Relaxed surfaces of ZrClBr (P-3m1)

Miller indices refer to the conventional cell with roughly a = 3.5 Å, c = 13.4 Å. A slab's termination, or an adsorbate's site, needn't be the most stable one. Unless it was free, the lattice is the bulk crystal's, which may come from another functional.

A (0001) slab (2 Br, 2 Cl and 2 Zr atoms), relaxed in r2SCAN+rVV10:
6
Lattice="3.4733 0 0 -1.7367 3.008 0 0 0 25.2095" pbc="T T F"
Br 0 2.005 7.539
Zr 1.737 1.003 9.389
Cl 0 2.005 11.072
Cl 1.737 1.003 14.138
Zr 0 2.005 15.82
Br 1.737 1.003 17.67

A (0001) slab (4 Br, 4 Cl and 4 Zr atoms), relaxed in r2SCAN+rVV10 with the first 6 atoms held:
12
Lattice="3.4733 0 0 -1.7367 3.008 0 0 0 38.7759" pbc="T T F"
Cl 1.737 1.003 14.174
Zr 0 2.005 15.858
Br 1.737 1.003 17.709
Br 0 2.005 21.066
Zr 1.737 1.003 22.918
Cl 0 2.005 24.602
Br 0 2.005 7.601
Zr 1.737 1.003 9.451
Cl 0 2.005 11.133
Cl 1.737 1.003 27.642
Zr 0 2.005 29.325
Br 1.737 1.003 31.175
